Relaxed structures from a DFT study of these cases:
- solid Mo(C12H21N2)2(NtBu)O (C12H21N2 has SMILES Cc1c(C(C)(C)C)n[n-]c1C(C)(C)C); molecular crystal, 4 formula units per primitive cell
- gaseous Mo(C12H21N2)2(NtBu)O (C12H21N2 has SMILES Cc1c(C(C)(C)C)n[n-]c1C(C)(C)C); 4 formula units per primitive cell

They can include metastable forms, forms that only their symmetry keeps from distorting, and reference structures, such as a clean host or a free molecule. Many lattices were held, and may come from another functional.

The crystal (MoC28H51N5O), relaxed in rev-vdW-DF2 with the lattice free:
{"group": "P-1", "cell": {"a": 11.699, "b": 15.258, "c": 17.77, "alpha": 104.07, "beta": 90.62, "gamma": 100.52}, "sites": [["C", "2i", 0.0271, 0.0318, 0.6306], ["C", "2i", 0.0334, 0.5659, 0.7865], ["C", "2i", 0.0377, 0.1518, 0.7557], ["C", "2i", 0.0593, 0.2625, 0.4055], ["C", "2i", 0.078, 0.4189, 0.495], ["C", "2i", 0.0796, 0.3951, 0.2064], ["C", "2i", 0.0882, 0.1169, 0.1921], ["C", "2i", 0.0941, 0.1982, 0.6337], ["C", "2i", 0.0958, 0.1254, 0.6783], ["C", "2i", 0.0972, 0.5843, 0.8663], ["C", "2i", 0.1069, 0.2863, 0.5474], ["C", "2i", 0.1133, 0.6081, 0.731], ["C", "2i", 0.1166, 0.143, 0.0091], ["C", "2i", 0.1215, 0.6023, 0.0951], ["C", "2i", 0.1254, 0.3293, 0.479], ["C", "2i", 0.1391, 0.2065, 0.5614], ["C", "2i", 0.1545, 0.762, 0.0757], ["C", "2i", 0.1702, 0.3476, 0.9605], ["C", "2i", 0.1964, 0.8807, 0.8907], ["C", "2i", 0.2096, 0.6931, 0.1083], ["C", "2i", 0.2115, 0.1461, 0.5118], ["C", "2i", 0.2169, 0.2055, 0.0602], ["C", "2i", 0.2199, 0.1293, 0.181], ["C", "2i", 0.2223, 0.1173, 0.6953], ["C", "2i", 0.2388, 0.7344, 0.1944], ["C", "2i", 0.2501, 0.036, 0.1393], ["C", "2i", 0.2562, 0.3518, 0.4653], ["C", "2i", 0.2574, 0.1993, 0.1341], ["C", "2i", 0.2687, 0.6762, 0.5658], ["C", "2i", 0.2857, 0.1618, 0.2612], ["C", "2i", 0.2883, 0.2844, 0.0457], ["C", "2i", 0.2907, 0.3268, 0.9768], ["C", "2i", 0.2972, 0.8787, 0.4577], ["C", "2i", 0.2984, 0.8903, 0.6981], ["C", "2i", 0.3002, 0.8244, 0.3139], ["C", "2i", 0.3183, 0.8138, 0.2331], ["C", "2i", 0.3186, 0.6733, 0.0644], ["C", "2i", 0.3262, 0.2602, 0.9047], ["C", "2i", 0.3298, 0.8976, 0.8862], ["C", "2i", 0.3439, 0.8231, 0.734], ["C", "2i", 0.3503, 0.9936, 0.3789], ["C", "2i", 0.3583, 0.896, 0.385], ["C", "2i", 0.3598, 0.8296, 0.8152], ["C", "2i", 0.3647, 0.3986, 0.7053], ["C", "2i", 0.3736, 0.9979, 0.8831], ["C", "2i", 0.3802, 0.4172, 0.9938], ["C", "2i", 0.3805, 0.7417, 0.6957], ["C", "2i", 0.3856, 0.8821, 0.9594], ["C", "2i", 0.3892, 0.7003, 0.6097], ["C", "2i", 0.4093, 0.8711, 0.1974], ["C", "2i", 0.4376, 0.6112, 0.5974], ["C", "2i", 0.4441, 0.6078, 0.2312], ["C", "2i", 0.4495, 0.5835, 0.3663], ["C", "2i", 0.473, 0.7698, 0.5762], ["C", "2i", 0.4871, 0.888, 0.3923], ["C", "2i", 0.497, 0.4358, 0.7131], ["H", "2i", 0.0162, 0.5935, 0.4971], ["H", "2i", 0.0277, 0.9786, 0.6629], ["H", "2i", 0.0336, 0.167, 0.0218], ["H", "2i", 0.0346, 0.7534, 0.5855], ["H", "2i", 0.037, 0.0901, 0.1363], ["H", "2i", 0.0394, 0.557, 0.9071], ["H", "2i", 0.0399, 0.6119, 0.1233], ["H", "2i", 0.0411, 0.0995, 0.7886], ["H", "2i", 0.0542, 0.8443, 0.254], ["H", "2i", 0.0591, 0.32, 0.1816], ["H", "2i", 0.0633, 0.0675, 0.228], ["H", "2i", 0.0639, 0.1826, 0.2218], ["H", "2i", 0.064, 0.0081, 0.5741], ["H", "2i", 0.0642, 0.9635, 0.3806], ["H", "2i", 0.0673, 0.595, 0.6738], ["H", "2i", 0.0703, 0.2946, 0.356], ["H", "2i", 0.0777, 0.778, 0.1077], ["H", "2i", 0.0825, 0.2191, 0.7915], ["H", "2i", 0.0909, 0.1972, 0.3893], ["H", "2i", 0.0946, 0.4513, 0.4461], ["H", "2i", 0.1013, 0.5732, 0.0323], ["H", "2i", 0.1021, 0.2852, 0.9462], ["H", "2i", 0.1045, 0.0725, 0.0167], ["H", "2i", 0.1212, 0.4682, 0.548], ["H", "2i", 0.1258, 0.6591, 0.8902], ["H", "2i", 0.1258, 0.4094, 0.2637], ["H", "2i", 0.1267, 0.7321, 0.0139], ["H", "2i", 0.1297, 0.1385, 0.9472], ["H", "2i", 0.1386, 0.4256, 0.1677], ["H", "2i", 0.14, 0.6831, 0.7548], ["H", "2i", 0.1443, 0.396, 0.0113], ["H", "2i", 0.1534, 0.8905, 0.8388], ["H", "2i", 0.1576, 0.5518, 0.1184], ["H", "2i", 0.1625, 0.81, 0.8955], ["H", "2i", 0.1716, 0.9292, 0.942], ["H", "2i", 0.1732, 0.3798, 0.911], ["H", "2i", 0.1752, 0.5529, 0.8617], ["H", "2i", 0.1901, 0.0747, 0.5171], ["H", "2i", 0.1925, 0.5782, 0.7237], ["H", "2i", 0.1992, 0.144, 0.4499], ["H", "2i", 0.2042, 0.0079, 0.0816], ["H", "2i", 0.2049, 0.885, 0.4544], ["H", "2i", 0.2092, 0.6255, 0.5886], ["H", "2i", 0.216, 0.827, 0.0803], ["H", "2i", 0.2183, 0.9084, 0.7246], ["H", "2i", 0.2237, 0.0691, 0.7324], ["H", "2i", 0.2252, 0.9853, 0.174], ["H", "2i", 0.2277, 0.7365, 0.5705], ["H", "2i", 0.2556, 0.1121, 0.296], ["H", "2i", 0.259, 0.9987, 0.3683], ["H", "2i", 0.2636, 0.1945, 0.8876], ["H", "2i", 0.2648, 0.0915, 0.6417], ["H", "2i", 0.2685, 0.3843, 0.4161], ["H", "2i", 0.2705, 0.2299, 0.2927], ["H", "2i", 0.2742, 0.1846, 0.7262], ["H", "2i", 0.2762, 0.6459, 0.5035], ["H", "2i", 0.2772, 0.8628, 0.6355], ["H", "2i", 0.295, 0.6426, 0.0021], ["H", "2i", 0.2958, 0.2902, 0.4521], ["H", "2i", 0.2995, 0.8092, 0.4642], ["H", "2i", 0.304, 0.4006, 0.517], ["H", "2i", 0.3054, 0.1709, 0.5279], ["H", "2i", 0.3207, 0.4302, 0.6665], ["H", "2i", 0.3265, 0.4133, 0.7624], ["H", "2i", 0.3312, 0.2921, 0.855], ["H", "2i", 0.333, 0.0149, 0.8337], ["H", "2i", 0.3406, 0.9294, 0.51], ["H", "2i", 0.3445, 0.0437, 0.1316], ["H", "2i", 0.3469, 0.3236, 0.6802], ["H", "2i", 0.35, 0.5792, 0.2233], ["H", "2i", 0.3532, 0.0452, 0.9367], ["H", "2i", 0.3544, 0.8117, 0.9652], ["H", "2i", 0.3555, 0.5547, 0.361], ["H", "2i", 0.3587, 0.6243, 0.087], ["H", "2i", 0.3596, 0.4664, 0.0461], ["H", "2i", 0.3621, 0.9552, 0.7056], ["H", "2i", 0.3639, 0.9313, 0.0112], ["H", "2i", 0.379, 0.4493, 0.9446], ["H", "2i", 0.3795, 0.5595, 0.6202], ["H", "2i", 0.3802, 0.1665, 0.2559], ["H", "2i", 0.3826, 0.8703, 0.1378], ["H", "2i", 0.3845, 0.0442, 0.4336], ["H", "2i", 0.385, 0.7358, 0.0691], ["H", "2i", 0.4007, 0.0142, 0.3321], ["H", "2i", 0.4124, 0.245, 0.9159], ["H", "2i", 0.4285, 0.9435, 0.2305], ["H", "2i", 0.4402, 0.2141, 0.3937], ["H", "2i", 0.4417, 0.8347, 0.5821], ["H", "2i", 0.4438, 0.5825, 0.5347], ["H", "2i", 0.4557, 0.6828, 0.2553], ["H", "2i", 0.4609, 0.6585, 0.3906], ["H", "2i", 0.4668, 0.1001, 0.6591], ["H", "2i", 0.4683, 0.0607, 0.5562], ["H", "2i", 0.4686, 0.0116, 0.8786], ["H", "2i", 0.4688, 0.406, 0.0036], ["H", "2i", 0.4755, 0.3772, 0.3735], ["H", "2i", 0.4812, 0.8926, 0.9574], ["H", "2i", 0.4819, 0.7403, 0.5139], ["H", "2i", 0.4827, 0.5943, 0.1743], ["H", "2i", 0.4922, 0.8457, 0.1945], ["H", "2i", 0.4924, 0.5541, 0.4071], ["H", "2i", 0.4948, 0.819, 0.3983], ["Mo", "2i", 0.0725, 0.629, 0.3148], ["Mo", "2i", 0.4891, 0.6302, 0.8154], ["N", "2i", 0.0052, 0.4676, 0.7518], ["N", "2i", 0.0425, 0.2703, 0.6617], ["N", "2i", 0.0496, 0.323, 0.6094], ["N", "2i", 0.1805, 0.7, 0.2502], ["N", "2i", 0.2176, 0.7553, 0.3224], ["N", "2i", 0.3451, 0.2708, 0.1616], ["N", "2i", 0.364, 0.3218, 0.1083], ["N", "2i", 0.4022, 0.7571, 0.8241], ["N", "2i", 0.4141, 0.7031, 0.7519], ["N", "2i", 0.4814, 0.4659, 0.252], ["O", "2i", 0.1538, 0.5836, 0.3718], ["O", "2i", 0.3881, 0.5839, 0.8716]]}

A free molecule (28 C, 51 H, 1 Mo, 5 N and 1 O atoms), relaxed in rev-vdW-DF2:
86
pbc="F F F"
H 4.456 2.352 -0.592
H 3.701 3.952 -0.705
H 4.032 3.028 -2.174
H 0.215 -2.327 4.446
H -1.202 -3.324 4.084
H -1.403 -1.721 4.815
H -0.735 -2.099 -4.476
H -2.16 -3.15 -4.702
H -1.107 -3.363 -3.272
H -3.584 0.183 -3.521
H -3.667 -1.019 -4.848
H -2.201 -0.022 -4.632
H -3.138 -3.099 -1.724
H -4.173 -2.915 -3.172
H -4.188 -1.663 -1.892
H 1.052 -0.9 -3.235
H 1.566 -0.41 -4.874
H 0.204 0.419 -4.073
H 1.347 2.639 -4.462
H 2.664 1.771 -5.299
H 3.038 2.903 -3.977
H 4.328 0.93 -2.78
H 3.88 -0.143 -4.126
H 3.452 -0.584 -2.45
H -0.634 2.945 1.822
H 0.419 1.685 2.502
H 0.408 3.321 3.225
H 2.115 5.09 0.379
H 1.379 5.296 1.988
H 0.354 4.915 0.575
H 3.008 1.884 2.2
H 2.827 3.446 3.041
H 3.684 3.368 1.487
H -5.37 -0.237 1.853
H -3.998 0.52 1
H -4.416 -1.179 0.676
H -2.761 -0.034 4.535
H -4.412 0.443 4.062
H -3 1.176 3.249
H -5.068 -1.98 3.532
H -3.465 -2.505 4.093
H -4.033 -2.97 2.47
H 1.805 -2.137 -0.378
H 3.349 -1.928 0.499
H 2.249 -0.539 0.268
H 2.252 -0.127 2.775
H 1.948 -1.45 3.922
H 3.415 -1.473 2.918
H 1.264 -3.8 2.983
H 2.782 -3.798 2.052
H 1.223 -4.046 1.22
O -2.56 1.352 -1.033
N -1.629 -0.979 -2.146
C 2.333 2.315 -1.04
C -0.894 -1.674 2.711
C 1.703 1.486 -1.985
C 1.408 2.442 0.04
C -2.036 -1.112 2.097
C 0.152 -1.568 1.752
N 0.469 1.184 -1.491
N 0.299 1.765 -0.262
N -1.667 -0.726 0.855
N -0.353 -1.005 0.645
C 3.694 2.939 -1.134
C -0.817 -2.289 4.077
C -1.549 -2.621 -3.953
C -3.006 -0.553 -4.1
C -3.553 -2.374 -2.441
C 1.19 -0.04 -3.907
C 2.32 2.144 -4.32
C 3.545 0.257 -3.155
C 0.35 2.762 2.277
C 1.327 4.718 1.051
C 2.834 2.961 2.051
C -4.354 -0.411 1.463
C -3.397 0.244 3.68
C -4.028 -2.159 3.215
C 2.291 -1.622 0.465
C 2.344 -1.213 2.924
C 1.723 -3.495 2.031
C -2.419 -1.626 -3.168
C 2.188 0.971 -3.326
C 1.489 3.212 1.344
C -3.441 -0.869 2.612
C 1.612 -1.975 1.8
Mo -1.265 0.231 -0.938

A free molecule (28 C, 51 H, 1 Mo, 5 N and 1 O atoms), relaxed in rev-vdW-DF2:
86
pbc="F F F"
H 0.009 4.579 -2.034
H -1.254 4.119 -3.189
H 0.446 3.999 -3.65
H -2.228 -1.08 4.746
H -2.578 0.536 4.111
H -1.071 0.232 4.997
H 1.382 -4.217 -2.496
H 3.087 -4.748 -2.638
H 2.594 -3.14 -3.239
H 2.678 -3.888 1.031
H 3.226 -5.166 -0.096
H 1.492 -4.728 -0.008
H 4.371 -2.279 -0.031
H 4.343 -1.993 -1.793
H 4.892 -3.568 -1.157
H 3.168 0.211 -1.714
H 4.023 0.49 -3.257
H 2.556 -0.525 -3.213
H 3.034 1.866 -5.066
H 1.465 2.682 -4.869
H 1.526 0.91 -5.021
H 3.053 2.732 -1.386
H 2.419 3.791 -2.669
H 3.946 2.914 -2.921
H -3.174 3.016 -3.139
H -3.638 1.317 -2.871
H -4.565 2.632 -2.094
H -3.56 3.871 -0.071
H -2.262 4.401 -1.162
H -1.855 3.594 0.371
H -3.321 0.215 -0.618
H -4.227 1.546 0.158
H -2.591 1.108 0.734
H -2.863 -4.648 1.262
H -2.416 -3.289 0.194
H -1.149 -4.224 1.017
H -3.843 -1.695 3.322
H -4.401 -3.19 2.534
H -3.96 -1.77 1.547
H -2.579 -4.545 3.711
H -1.954 -3.092 4.527
H -0.865 -4.083 3.527
H 1.829 2.993 1.672
H 0.649 2.214 0.577
H 2.106 1.328 1.087
H -1.241 2.673 2.316
H -0.945 2.304 4.032
H 0.035 3.538 3.212
H 1.1 0.894 4.703
H 2.09 2.231 4.063
H 2.364 0.559 3.494
O -0.793 -2.447 -1.672
N 1.802 -2.21 -0.802
C -0.223 2.44 -2.308
C -1.083 -0.564 2.986
C 0.823 1.507 -2.426
C -1.257 1.769 -1.587
C -1.294 -1.711 2.191
C -0.084 0.191 2.313
N 0.4 0.357 -1.834
N -0.861 0.521 -1.328
N -0.428 -1.642 1.152
N 0.303 -0.493 1.226
C -0.254 3.85 -2.819
C -1.773 -0.203 4.269
C 2.429 -3.886 -2.447
C 2.518 -4.334 0.038
C 4.175 -2.745 -1.009
C 3.03 0.375 -2.793
C 2.041 1.786 -4.596
C 2.94 2.843 -2.477
C -3.555 2.304 -2.391
C -2.567 3.605 -0.469
C -3.227 1.211 -0.16
C -2.162 -3.809 1.129
C -3.698 -2.346 2.448
C -1.891 -3.69 3.606
C 1.336 2.04 1.421
C -0.458 2.561 3.081
C 1.593 1.283 3.799
C 2.735 -3.28 -1.067
C 2.192 1.631 -3.068
C -2.636 2.227 -1.154
C -2.253 -2.875 2.347
C 0.584 1.51 2.654
Mo 0.25 -1.406 -0.796
